Relaxed crystal structures

LaNbV2Se5 (P4/nbm), relaxed in r2SCAN+rVV10:
{"group": "P4/nbm", "origin": 2, "cell": {"a": 6.525, "c": 8.99}, "sites": [["La", "2c", 0.75, 0.25, 0], ["Nb", "2d", 0.75, 0.25, 0.5], ["V", "4g", 0.25, 0.25, 0.3796], ["Se", "2a", 0.25, 0.25, 0], ["Se", "8m", 0.061, 0.939, 0.2971]]}

LaNbV2Se5 (Cmcm), relaxed in r2SCAN+rVV10:
{"group": "Cmcm", "cell": {"a": 3.945, "b": 12.099, "c": 16.545}, "sites": [["La", "4c", 0, 0.5172, 0.25], ["Nb", "4a", 0, 0, 0], ["V", "8f", 0, 0.2734, 0.1006], ["Se", "4c", 0, 0.1955, 0.25], ["Se", "8f", 0, 0.362, 0.5504], ["Se", "8f", 0, 0.0981, 0.641]]}

LaNbV2Se5 (P1), relaxed in r2SCAN+rVV10:
{"group": "P1", "cell": {"a": 7.019, "b": 6.147, "c": 18.095, "alpha": 90.07, "beta": 93.09, "gamma": 90.09}, "sites": [["Se", "1a", 0, 0, 0], ["Se", "1a", 0.4952, 0.0025, 0.0015], ["Se", "1a", 0.2363, 0.5003, -0.0027], ["Se", "1a", 0.7395, 0.5012, -0.0006], ["Nb", "1a", 0.0027, 0.3325, 0.0899], ["Nb", "1a", 0.5006, 0.3355, 0.0906], ["Nb", "1a", 0.2585, 0.8313, 0.0907], ["Nb", "1a", 0.7595, 0.8341, 0.0905], ["Se", "1a", 0.0241, 0.0016, 0.1839], ["Se", "1a", 0.5235, 0.0011, 0.1838], ["Se", "1a", 0.2619, 0.5007, 0.1835], ["Se", "1a", 0.7637, 0.501, 0.1832], ["V", "1a", 0.0185, 0.3369, 0.2768], ["V", "1a", 0.5182, 0.3342, 0.2757], ["V", "1a", 0.293, 0.8317, 0.2762], ["V", "1a", 0.7945, 0.8306, 0.2758], ["Se", "1a", 0.0537, 0.667, 0.3609], ["Se", "1a", 0.5546, 0.6627, 0.3595], ["Se", "1a", 0.2809, 0.1633, 0.3582], ["Se", "1a", 0.7795, 0.1612, 0.3577], ["V", "1a", 0.0376, 0.3317, 0.4497], ["V", "1a", 0.5417, 0.3228, 0.4508], ["V", "1a", 0.3281, 0.8423, 0.451], ["V", "1a", 0.8134, 0.8398, 0.4525], ["Se", "1a", 0.0807, 0.001, 0.5335], ["Se", "1a", 0.5843, 0.0064, 0.5422], ["Se", "1a", 0.3037, 0.5028, 0.5275], ["Se", "1a", 0.7976, 0.5072, 0.5295], ["La", "1a", -0.1029, 0.2361, 0.6565], ["La", "1a", 0.3468, 0.7775, 0.6582], ["Se", "1a", 0.3263, 0.2643, 0.7038], ["Se", "1a", -0.0673, 0.7434, 0.7022], ["Se", "1a", -0.1535, 0.2503, 0.8258], ["Se", "1a", 0.4476, 0.7639, 0.8268], ["La", "1a", 0.4364, 0.274, 0.8583], ["La", "1a", -0.1326, 0.7542, 0.8559]]}

LaNbV2Se5 (P1), relaxed in r2SCAN+rVV10:
{"group": "P1", "cell": {"a": 7.028, "b": 6.144, "c": 36.076, "alpha": 90.11, "beta": 92.73, "gamma": 89.94}, "sites": [["Se", "1a", 0, 0, 0], ["Se", "1a", 0.4963, 0.0006, 0.0012], ["Se", "1a", 0.2308, 0.501, 0.0016], ["Se", "1a", 0.7365, 0.502, 0.0023], ["Nb", "1a", -0.0041, 0.3286, 0.0468], ["Nb", "1a", 0.4946, 0.3335, 0.0467], ["Nb", "1a", 0.2573, 0.8327, 0.0466], ["Nb", "1a", 0.7601, 0.8379, 0.0468], ["Se", "1a", 0.0227, -0.0006, 0.0943], ["Se", "1a", 0.522, 0.0014, 0.0942], ["Se", "1a", 0.2549, 0.5004, 0.0941], ["Se", "1a", 0.7552, 0.5023, 0.0939], ["V", "1a", 0.0081, 0.3318, 0.1387], ["V", "1a", 0.5101, 0.3341, 0.139], ["V", "1a", 0.2911, 0.8302, 0.1388], ["V", "1a", 0.7891, 0.8324, 0.1392], ["Se", "1a", 0.0489, 0.6622, 0.1821], ["Se", "1a", 0.5496, 0.6624, 0.1823], ["Se", "1a", 0.2717, 0.1622, 0.1817], ["Se", "1a", 0.7711, 0.1622, 0.182], ["V", "1a", 0.0304, 0.3322, 0.2262], ["V", "1a", 0.5297, 0.3316, 0.2267], ["V", "1a", 0.3114, 0.8351, 0.2265], ["V", "1a", 0.8133, 0.8347, 0.2268], ["Se", "1a", 0.0708, 0.0054, 0.2703], ["Se", "1a", 0.5697, 0.0022, 0.27], ["Se", "1a", 0.2919, 0.5048, 0.2694], ["Se", "1a", 0.794, 0.5031, 0.2694], ["V", "1a", 0.0537, 0.3406, 0.315], ["V", "1a", 0.5515, 0.3371, 0.3139], ["V", "1a", 0.3324, 0.8298, 0.3149], ["V", "1a", 0.8334, 0.8289, 0.3145], ["Se", "1a", 0.0879, 0.6709, 0.3593], ["Se", "1a", 0.5906, 0.6627, 0.3582], ["Se", "1a", 0.3195, 0.1646, 0.3563], ["Se", "1a", 0.817, 0.1633, 0.3561], ["V", "1a", 0.0803, 0.3267, 0.4021], ["V", "1a", 0.5897, 0.3076, 0.4033], ["V", "1a", 0.3611, 0.8511, 0.4031], ["V", "1a", 0.8346, 0.858, 0.4041], ["Se", "1a", 0.1072, 0.0014, 0.4449], ["Se", "1a", 0.6126, 0.0079, 0.4506], ["Se", "1a", 0.3496, 0.5027, 0.4397], ["Se", "1a", 0.8397, 0.5106, 0.4408], ["La", "1a", 0.9148, 0.2412, 0.5079], ["La", "1a", 0.3559, 0.7724, 0.5083], ["Se", "1a", 0.3384, 0.2662, 0.5292], ["Se", "1a", 0.9455, 0.7444, 0.529], ["Se", "1a", 0.8539, 0.2473, 0.5902], ["Se", "1a", 0.4594, 0.7667, 0.5904], ["La", "1a", 0.4435, 0.2797, 0.6086], ["La", "1a", 0.8795, 0.7438, 0.6078], ["Se", "1a", -0.0288, 0.0031, 0.6774], ["Se", "1a", 0.465, 0.0018, 0.6776], ["Se", "1a", 0.2081, 0.5041, 0.6746], ["Se", "1a", 0.7122, 0.5024, 0.6759], ["Nb", "1a", -0.0262, 0.3348, 0.7219], ["Nb", "1a", 0.472, 0.3349, 0.7217], ["Nb", "1a", 0.23, 0.8358, 0.7226], ["Nb", "1a", 0.7262, 0.8367, 0.7222], ["Se", "1a", -0.0115, 0.0023, 0.7683], ["Se", "1a", 0.4932, 0.0057, 0.7703], ["Se", "1a", 0.2359, 0.5015, 0.7663], ["Se", "1a", 0.7301, 0.5079, 0.7664], ["La", "1a", 0.8021, 0.2383, 0.8322], ["La", "1a", 0.2455, 0.7825, 0.8323], ["Se", "1a", 0.2296, 0.2663, 0.8527], ["Se", "1a", 0.8316, 0.7501, 0.8534], ["Se", "1a", 0.7493, 0.2617, 0.9148], ["Se", "1a", 0.344, 0.7612, 0.9149], ["La", "1a", 0.3371, 0.2603, 0.9314], ["La", "1a", 0.7648, 0.7766, 0.9326]]}

LaNbV2Se5 (P1), relaxed in r2SCAN+rVV10:
{"group": "P1", "cell": {"a": 6.115, "b": 9.433, "c": 21.125, "alpha": 91.31, "beta": 92.66, "gamma": 108.88}, "sites": [["La", "1a", 0, 0, 0], ["La", "1a", 0.1321, 0.3117, 0.8218], ["La", "1a", 0.311, 0.6666, 0.994], ["La", "1a", 0.4702, 0.9922, 0.822], ["La", "1a", 0.6381, 0.3387, 0.0006], ["La", "1a", 0.7781, 0.6526, 0.8123], ["Nb", "1a", 0.0338, 0.1909, 0.1953], ["Nb", "1a", 0.2387, 0.5934, 0.1949], ["Nb", "1a", 0.2686, 0.6225, 0.6477], ["Nb", "1a", 0.4343, 0.9932, 0.1965], ["Nb", "1a", 0.6274, 0.3928, 0.1945], ["Nb", "1a", 0.8308, 0.7887, 0.1955], ["V", "1a", 0.0644, 0.207, 0.3506], ["V", "1a", 0.1043, 0.2153, 0.4936], ["V", "1a", 0.1361, 0.247, 0.6401], ["V", "1a", 0.2632, 0.6006, 0.3487], ["V", "1a", 0.2869, 0.6229, 0.4879], ["V", "1a", 0.4729, 0.0127, 0.3503], ["V", "1a", 0.5017, 0.0157, 0.4948], ["V", "1a", 0.5292, 0.0295, 0.6409], ["V", "1a", 0.6996, 0.4315, 0.4918], ["V", "1a", 0.7853, 0.4668, 0.6438], ["V", "1a", 0.8931, 0.8131, 0.4885], ["V", "1a", 0.9381, 0.815, 0.6454], ["Se", "1a", 0.0493, 0.4275, 0.5611], ["Se", "1a", 0.141, 0.3313, 0.9687], ["Se", "1a", 0.1431, 0.0084, 0.4197], ["Se", "1a", 0.1544, 0.7904, 0.1168], ["Se", "1a", 0.1803, 0.7989, 0.2738], ["Se", "1a", 0.2061, 0.0441, 0.7108], ["Se", "1a", 0.2386, 0.8225, 0.5659], ["Se", "1a", 0.2785, 0.654, 0.8503], ["Se", "1a", 0.3489, 0.1807, 0.1165], ["Se", "1a", 0.353, 0.4159, 0.4196], ["Se", "1a", 0.3891, 0.2051, 0.2741], ["Se", "1a", 0.4299, 0.4481, 0.7131], ["Se", "1a", 0.4668, 0.2351, 0.5686], ["Se", "1a", 0.4874, 0.9995, 0.9691], ["Se", "1a", 0.5502, 0.5842, 0.1154], ["Se", "1a", 0.5508, 0.8097, 0.4166], ["Se", "1a", 0.5851, 0.5977, 0.2731], ["Se", "1a", 0.6046, 0.8298, 0.7138], ["Se", "1a", 0.6342, 0.326, 0.8587], ["Se", "1a", 0.634, 0.6312, 0.5689], ["Se", "1a", 0.746, 0.2181, 0.4226], ["Se", "1a", 0.7468, 0.9822, 0.1198], ["Se", "1a", 0.7871, 0.9956, 0.2742], ["Se", "1a", 0.8075, 0.6657, 0.964], ["Se", "1a", 0.8108, 0.2467, 0.7102], ["Se", "1a", 0.8587, 0.02, 0.5695], ["Se", "1a", 0.9427, 0.6122, 0.4161], ["Se", "1a", 0.9514, 0.3857, 0.119], ["Se", "1a", 0.9642, 0.9854, 0.8585], ["Se", "1a", 0.9767, 0.3992, 0.2726]]}

LaNbV2Se5 (P21), relaxed in r2SCAN+rVV10:
{"group": "P2_1", "cell": {"a": 6.727, "b": 5.991, "c": 19.396, "beta": 95.09}, "sites": [["La", "2a", 0.0616, 0, 0.2896], ["La", "2a", 0.4133, 0.0432, 0.7114], ["Nb", "2a", 0.1269, 0.9455, 0.4989], ["Nb", "2a", 0.3769, 0.4459, 0.5], ["V", "2a", 0.2138, 0.2735, 0.8608], ["V", "2a", 0.2141, 0.7735, 0.8608], ["V", "2a", 0.2628, 0.2734, 0.05], ["V", "2a", 0.2626, 0.7737, 0.0496], ["Se", "2a", 0.01, 0.0167, 0.7591], ["Se", "2a", 0.0654, 0.0239, 0.9549], ["Se", "2a", 0.1029, 0.2837, 0.4147], ["Se", "2a", 0.1132, 0.0225, 0.1431], ["Se", "2a", 0.1498, 0.2764, 0.5877], ["Se", "2a", 0.3543, 0.7755, 0.4084], ["Se", "2a", 0.3658, 0.5299, 0.7591], ["Se", "2a", 0.3973, 0.7694, 0.5853], ["Se", "2a", 0.4112, 0.5232, 0.9548], ["Se", "2a", 0.4603, 0.5247, 0.1429]]}
